Relaxed structures from a DFT study of interstitial O near the interface of amorphous Al2O3 on amorphous InGaZn4O7

They can include metastable forms and reference structures, such as a clean host or a free molecule. Learned potentials proposed many of the starting structures, and made any amorphous part.

A periodic cell (Al104Ga22In22O311Zn88, charge -1, net moment 1 μB), relaxed in HSE06:
547
Lattice="11 11 0 -11 11 0 0 0 25.5228" pbc="T T T"
Zn 3.569 4.389 0.047
Al -7.378 12.342 0.026
Al 3.618 12.347 0.012
Zn 3.564 15.393 0.032
O 5.512 14.885 0.15
Zn 0.55 1.328 0.161
O -2.433 7.763 0.157
Zn 0.555 12.342 0.175
O -5.477 14.897 0.172
O -2.442 18.746 0.155
Al -0.312 4.586 0.31
Al -0.312 15.586 0.328
Zn 2.226 6.977 0.368
Zn -0.487 7.906 0.429
Zn -5.92 8.641 0.352
Zn 5.091 8.613 0.363
Zn 2.225 17.991 0.383
Zn -0.488 18.905 0.427
Ga -4.354 11.494 0.491
Ga 6.637 11.481 0.487
O -3.992 9.727 0.559
O 6.997 9.712 0.554
In -3.439 5.812 0.653
In -3.435 16.806 0.665
O -7.806 8.85 0.764
O 3.203 8.843 0.764
O 2.99 5.614 1.421
O -5.012 7.215 1.384
O 6.004 7.18 1.416
Zn -2.39 13.294 1.408
Zn 8.624 13.255 1.417
O 2.995 16.612 1.416
O -7.031 12.851 1.682
O 3.952 12.863 1.669
O -0.56 1.52 1.791
O -0.569 12.55 1.81
O -3.231 3.928 2.033
O -0.12 4.477 2.082
O 0.872 7.604 2.092
In -3.259 8.432 2.099
In 7.756 8.437 2.092
O 6.851 12.338 2.091
O -4.122 12.354 2.09
O -3.23 14.978 2.06
O -0.125 15.473 2.109
O 0.884 18.596 2.087
In 5.725 14.188 2.249
In -5.286 14.188 2.288
Zn 4.459 6.5 2.39
Zn 4.466 17.526 2.368
O -2.449 6.524 2.493
O -2.339 17.575 2.534
Zn 1.356 5.693 2.575
Zn -8.622 8.911 2.622
Zn 2.387 8.9 2.612
Zn 1.372 16.69 2.576
Zn -0.296 10.884 2.766
Zn 10.756 10.887 2.813
O -1.455 9.328 2.938
O -1.453 20.354 2.918
O -9.293 10.695 3.003
O 1.675 10.686 3.015
Ga 3.055 11.966 3.027
Zn 0.343 2.779 3.103
Ga -7.93 11.969 3.054
Zn 0.336 13.784 3.149
O 4.826 4.846 3.333
O 4.896 15.883 3.287
Zn -0.493 18.705 3.538
In -2.076 4.796 3.61
Zn -0.46 7.716 3.572
O -7.19 7.918 3.619
O 3.794 7.899 3.625
O -4.025 9.578 3.627
O 6.956 9.553 3.608
In -2.047 15.822 3.632
O 2.19 2.462 3.779
O -6.575 11.032 3.85
O 4.384 10.996 3.813
Zn 6.287 11.617 3.831
O 2.182 13.448 3.781
Zn -4.654 11.647 3.862
O 5.487 13.541 4.347
Zn -5.695 8.943 4.437
Zn 5.304 8.912 4.442
O -5.336 13.526 4.358
O 1.986 16.449 4.439
O 1.906 5.485 4.461
O -0.829 3.318 4.574
Ga -2.345 9.986 4.594
Ga 8.64 10.006 4.561
In 3.482 14.841 4.613
In 3.348 3.896 4.721
O -0.781 14.392 4.68
Zn -5.218 5.718 4.825
O 10.279 11.133 4.78
O -0.721 11.162 4.755
Zn -5.245 16.695 4.825
O -1.064 6.332 4.932
O 0.949 8.414 4.88
O 0.936 19.37 4.86
O -1.006 17.292 5.006
Zn 2.606 7.316 5.102
Zn 1.04 10.36 5.139
Zn 2.622 18.306 5.075
O -3.424 4.976 5.264
Zn -10.028 10.303 5.314
O 7.67 11.433 5.28
O -3.403 16.034 5.274
O -3.304 11.394 5.376
O -4.604 7.36 5.556
O 6.331 7.355 5.551
In 0.315 4.796 5.749
Zn -6.729 11.471 5.731
Zn 4.254 11.459 5.703
In 0.412 15.819 5.726
O -2.071 19.607 5.727
O -2.044 8.63 5.795
Zn -1.564 1.589 5.889
Ga -2.824 6.825 5.899
Zn -1.578 12.522 5.94
Ga -2.889 17.865 5.89
O -6.337 15.627 6.091
O 4.645 15.657 6.077
O -5.905 9.73 6.2
O 5.148 9.772 6.173
O -8.579 11.235 6.221
O 2.404 11.225 6.198
In -4.532 14.218 6.182
In 6.433 14.208 6.185
O 1.891 3.597 6.638
In -0.229 7.974 6.617
In -0.267 18.905 6.583
O 1.81 14.578 6.688
O 3.26 18.723 6.847
O 3.286 7.77 6.851
Zn -4.363 10.802 6.921
Zn 6.664 10.893 6.898
Zn 1.519 1.688 7.036
O -5.617 12.458 7.026
O 5.315 12.476 6.996
Zn 1.525 12.658 7.044
O -1.127 4.363 7.164
Zn -5.644 8.112 7.216
Zn 5.339 8.177 7.231
O 8.088 13.293 7.154
O -2.799 13.454 7.151
O 0.655 6.254 7.403
Zn -8.199 9.586 7.442
O 0.574 17.148 7.421
O 0.74 20.465 7.438
O 0.755 9.483 7.549
Zn 2.756 9.609 7.465
O -0.295 1.437 7.569
O -0.296 12.473 7.603
O -2.273 6.935 7.74
O -2.25 17.931 7.71
Zn 4.716 5.141 7.968
Zn 4.699 16.124 7.968
Zn 2.362 6.826 8.246
O -4.717 15.059 8.188
O 6.269 15.052 8.184
Zn 2.339 17.789 8.238
O 6.779 9.702 8.434
Zn -1.307 2.893 8.499
Ga 1.988 3.869 8.51
O -5.388 6.763 8.549
O 5.632 6.788 8.53
O -4.227 9.671 8.47
Zn -1.293 13.865 8.55
Ga 1.98 14.837 8.537
Zn -6.765 12.197 8.576
Zn 4.242 12.194 8.579
Zn 0.044 21.828 8.623
Zn 0.039 10.851 8.677
Zn -4.002 13.374 8.805
Zn -3.668 16.645 8.833
Zn -3.677 5.642 8.851
Zn -0.769 5.676 8.863
O -7.156 10.314 8.924
O 3.841 10.31 8.935
O -8.434 13.147 8.899
O 2.558 13.121 8.913
Zn 7.015 13.406 8.857
Zn -0.725 16.722 8.966
O 3.156 5.137 9.109
In -2.66 8.525 9.13
In 8.314 8.535 9.115
O 3.13 16.123 9.121
O -2.194 15.481 9.347
O 0.411 15.013 9.44
O 0.456 4.055 9.467
O -2.27 4.507 9.502
O -1.496 10.137 9.722
O 9.525 10.113 9.696
O 2.417 7.726 9.896
O -5.316 12.423 9.935
O 5.681 12.42 9.946
O 2.37 18.751 9.854
Zn -5.287 10.255 10.102
Zn 5.713 10.264 10.089
O -2.432 13.051 10.087
O 8.588 13.053 10.097
O -0.525 7.076 10.234
O -9.823 10.972 10.241
O 1.178 10.97 10.283
O -0.517 18.115 10.285
O -3.46 7.152 10.444
Zn -5.457 7.298 10.409
Zn 5.54 7.293 10.397
O -3.443 18.109 10.405
In -8.146 9.631 10.685
In 2.858 9.615 10.705
Ga -2.434 11.383 10.843
Ga 8.587 11.376 10.807
Ga 1.096 7.25 11.047
In -8.865 12.713 10.966
In 2.147 12.694 10.994
Ga -2.569 14.686 11.111
Ga 1.12 18.265 11.075
Ga -2.573 3.688 11.169
Zn 3.476 5.123 11.213
O -6.24 8.86 11.249
O 4.786 8.862 11.249
Zn 3.489 16.103 11.235
Zn 0.403 4.422 11.402
Zn -0.218 9.965 11.412
O -3.836 10.429 11.406
O 7.196 10.395 11.364
Ga -5.598 13.482 11.398
Ga 5.398 13.461 11.422
O -4.386 14.896 11.365
O 6.599 14.869 11.431
Zn 0.415 15.408 11.4
Zn -0.202 20.965 11.382
O -7.293 14.199 11.517
O 3.699 14.18 11.521
Zn -1.979 6.93 11.701
Zn -1.998 17.966 11.719
O -7.532 11.336 11.821
O 3.481 11.318 11.841
O -1.384 4.948 11.926
O 4.958 6.154 11.941
O -1.396 15.937 11.853
O -6.048 6.152 11.951
O 1.194 8.797 12.039
O 1.213 19.82 12.047
O 1.725 5.782 12.076
O 1.725 16.772 12.064
O 0.727 2.661 12.167
O -1.203 11.426 12.188
O 9.801 11.409 12.173
O 0.73 13.661 12.17
O -1.584 8.633 12.65
O -1.586 19.649 12.661
Zn -4.529 5.312 12.804
Zn -4.526 16.304 12.782
O -2.521 2.628 12.924
O -2.534 13.64 12.9
Zn -6.272 7.861 12.98
Zn 4.745 7.86 12.979
Zn -3.247 9.565 13.026
Zn 7.765 9.602 13.025
Ga -0.799 1.955 13.116
O -5.38 12.643 13.142
Ga -0.809 12.976 13.132
O 5.629 12.624 13.162
Al -6.9 11.549 13.422
Al 4.114 11.541 13.44
O -2.999 17.242 13.62
O -3.013 6.236 13.657
Zn 0.034 8.573 13.695
Zn 0.034 19.591 13.693
Zn -1.332 16.293 13.802
Zn -1.332 5.308 13.852
O 3.029 7.546 13.897
O 3.011 18.543 13.896
Al 2.027 6.083 14.028
Al 2.013 17.078 14.044
O -4.67 8.337 14.109
O 6.349 8.334 14.113
Ga -3.885 13.42 14.117
Ga 7.117 13.426 14.13
Zn -6.695 14.26 14.069
Zn 4.309 14.258 14.099
Zn 1.555 2.719 14.155
Zn 1.565 13.704 14.157
O 2.729 15.437 14.248
O 0.232 17.681 14.24
O 2.737 4.445 14.253
O 0.255 6.684 14.278
O -6.779 10.003 14.345
O -7.828 12.675 14.293
O 3.183 12.669 14.307
O -4.811 15.069 14.342
O 0.186 1.263 14.443
O -0.426 3.766 14.424
O 4.234 9.995 14.355
O 0.191 12.264 14.443
O -0.452 14.752 14.404
O 6.181 15.065 14.362
O -3.78 10.636 14.616
O 7.226 10.64 14.623
O 1.248 9.641 14.841
O 1.242 20.642 14.851
Al -3.455 7.325 14.993
Al -8.142 8.932 14.955
Al 2.864 8.932 14.957
Al -3.425 18.322 14.976
Al -5.212 9.773 15.253
Al 5.8 9.765 15.258
Al -10.628 11.014 15.573
Al 0.375 11.008 15.568
O -3.201 12.887 15.772
O 7.797 12.892 15.787
O -2.003 7.847 15.874
O -1.958 18.838 15.851
O 4.365 5.69 16.025
O 1.87 6.023 16.029
O -1.277 10.429 15.97
O 9.719 10.434 15.977
Al -2.869 11.179 15.985
Al 8.13 11.186 15.998
O 4.336 16.69 16.023
O 1.819 17.012 16.002
Al -0.219 3.792 16.135
Al 0.241 6.708 16.092
Al -0.236 14.789 16.12
Al -5.095 15.774 16.056
Al 5.89 15.781 16.071
Al 0.187 17.718 16.062
Al 2.987 4.431 16.159
O -4.218 6.386 16.244
O -6.407 14.242 16.162
O 4.587 14.249 16.181
Al 2.958 15.44 16.16
O -4.163 17.372 16.242
O 1.509 3.268 16.283
O 1.493 14.265 16.274
O -0.87 5.442 16.622
O -7.823 8.42 16.599
O 3.182 8.429 16.603
O -5.669 11.171 16.559
O 5.336 11.169 16.565
O -0.903 16.431 16.593
O -4.665 8.903 16.703
O 6.352 8.899 16.706
O -3.593 4.173 16.982
Al -1.272 8.969 16.973
O -3.605 15.154 16.978
Al -1.267 19.972 16.974
O 0.333 8.202 17.075
O 0.919 11.541 17.07
O -10.089 11.552 17.075
Al -6.158 12.785 17.116
Al 4.843 12.785 17.123
O 0.33 19.195 17.075
O -1.148 13.882 17.247
O -1.147 2.897 17.258
Al 3.493 6.491 17.401
Al 3.5 17.494 17.413
Al 1.626 2.009 17.546
Al 1.62 13.005 17.54
Al -3.035 13.539 17.523
Al 7.967 13.553 17.529
Al -2.469 16.382 17.533
Al -2.437 5.374 17.556
O -3.263 11.002 17.728
O 7.736 10.999 17.737
Al -4.589 7.458 17.795
Al 6.411 7.46 17.799
Al 1.924 8.661 17.841
Al 1.919 19.655 17.836
O 3.084 4.722 17.947
O 3.062 15.731 17.944
Al -4.922 10.244 17.975
Al 6.079 10.246 17.981
O -7.71 12.535 17.952
O 3.287 12.536 17.951
O -4.83 13.337 18.209
O 6.174 13.347 18.211
O -5.989 6.569 18.446
O 5.008 6.574 18.44
O -3.227 6.598 18.572
O 2.408 7.196 18.627
O -3.232 17.602 18.576
O 2.41 18.198 18.629
O -1.512 9.435 18.673
O -1.513 20.432 18.674
O -8.786 10.037 18.844
O 1.095 2.943 18.941
O 2.219 10.039 18.851
O 1.09 13.944 18.934
Al -0.803 3.076 19.11
O -1.835 4.577 19.111
O -5.009 8.822 19.081
O 5.986 8.825 19.083
O -2.21 12.898 19.083
O 8.792 12.897 19.085
Al -0.808 14.081 19.099
O -1.842 15.579 19.089
Al -2.061 11.139 19.235
Al 8.939 11.138 19.239
O -5.912 11.13 19.324
O 5.089 11.137 19.328
Al -7.671 11.338 19.255
Al 3.329 11.344 19.258
Al 2.514 4.188 19.499
Al 2.505 15.187 19.497
Al -5.262 14.097 19.72
Al 5.737 14.099 19.724
O -4.556 4.693 20.056
O 1.135 5.295 20.073
Al -5.815 5.932 20.08
Al 5.184 5.931 20.072
Al -0.995 8.509 20.066
O -7.055 14.102 20.113
O 3.942 14.105 20.107
O -4.556 15.692 20.05
O 1.131 16.297 20.073
Al -2.823 16.627 20.147
Al -0.993 19.505 20.066
Al -2.828 5.633 20.154
O 0.731 8.415 20.153
O 0.732 19.413 20.154
Al 2.026 6.959 20.334
O -0.326 11.256 20.262
O 10.674 11.254 20.265
Al 2.027 17.959 20.336
Al -9.822 10.147 20.426
Al 1.177 10.15 20.427
O -1.67 7.002 20.463
O -1.666 17.997 20.462
O 3.568 5.572 20.637
Al -5.953 8.639 20.566
Al 5.044 8.637 20.567
O -3.242 10.809 20.553
O 7.758 10.808 20.557
O 3.566 16.574 20.637
O -8.552 11.415 20.793
O 2.444 11.424 20.793
O -0.474 3.027 20.947
Al -4.892 11.341 20.858
Al 6.107 11.342 20.865
O -0.479 14.034 20.938
O -7.68 8.326 20.974
O 3.317 8.326 20.974
O -5.09 13.065 21.143
O 5.903 13.066 21.147
O -5.142 7.154 21.188
O 5.854 7.151 21.185
Al 0.565 4.361 21.422
Al 0.561 15.363 21.421
O -1.48 9.192 21.642
O -1.479 20.186 21.643
Al -0.253 1.426 21.669
O -5.699 9.983 21.653
O 5.296 9.982 21.654
Al -0.258 12.433 21.662
Al -6.732 13.625 21.847
Al 4.257 13.627 21.845
O 2.182 3.764 22.038
O -2.635 5.553 22.018
O 2.18 14.762 22.032
O -2.628 16.547 22.016
O 1.838 6.639 22.135
O 1.837 17.639 22.136
Al -1.972 7.299 22.186
Al -2.591 10.491 22.221
Al 8.409 10.485 22.224
Al -1.971 18.293 22.184
O -10.056 10.078 22.362
O 0.944 10.081 22.361
Al 3.281 5.328 22.505
O -1.766 12.133 22.517
O 9.237 12.124 22.525
Al 3.28 16.331 22.503
Al -8.65 11.318 22.584
Al 2.344 11.322 22.583
Al -8.015 8.06 22.744
Al 2.984 8.059 22.743
O -7.038 12.144 22.767
O 3.956 12.146 22.769
O -6.287 15.074 22.818
O 4.71 15.077 22.811
O 1.071 1.619 22.924
O -0.223 4.827 22.95
O 1.062 12.623 22.924
O -3.366 7.935 23.004
O 7.632 7.93 22.996
O -4.161 11.322 22.981
O 6.837 11.319 22.979
O -0.22 15.815 22.958
Al -5.021 7.214 23.078
Al 5.977 7.207 23.074
O -6.784 6.817 23.155
O 4.215 6.815 23.155
Al -2.051 4.588 23.332
O -0.559 7.497 23.259
Al -2.051 15.588 23.339
O -0.561 18.489 23.262
Al -0.384 9.309 23.367
Al -5.93 10.558 23.375
Al 5.065 10.553 23.377
O -3.448 14.381 23.395
O 7.554 14.376 23.389
Al -0.385 20.303 23.365
O -7.739 9.836 23.468
O 3.258 9.84 23.471
Al -3.104 12.661 23.538
Al 7.896 12.656 23.541
Al 0.82 6.358 23.645
Al 0.825 17.356 23.652
Al 1.654 3.266 23.765
Al 1.641 14.271 23.76
O 8.962 9.939 23.887
O -2.034 9.95 23.885
Al -4.961 15.216 24.005
Al 6.04 15.214 23.992
O 2.276 5.087 24.08
O -5.246 8.867 24.073
O 5.75 8.855 24.076
O 2.273 16.087 24.075
O -4.459 5.872 24.199
O 1.944 7.865 24.211
O -4.457 16.874 24.202
O 1.944 18.862 24.213
Al -3.296 8.89 24.547
Al 7.698 8.878 24.541
O 3.012 13.739 24.745
O -7.978 13.739 24.758
Al -8.882 9.567 24.987
Al 2.121 9.567 24.991
O 0.39 3.162 25.072
O -1.926 4.746 25.105
O 0.3 9.532 25.075
O -5.95 11.406 25.068
O 5.043 11.402 25.064
O 0.392 14.167 25.086
O -1.926 15.737 25.119
O 0.298 20.528 25.072
O -2.985 12.472 25.257
O 8.005 12.459 25.259
O 0.342 6.159 25.407
O -8.825 11.323 25.446
O 0.341 17.154 25.414
O 2.172 11.321 25.467
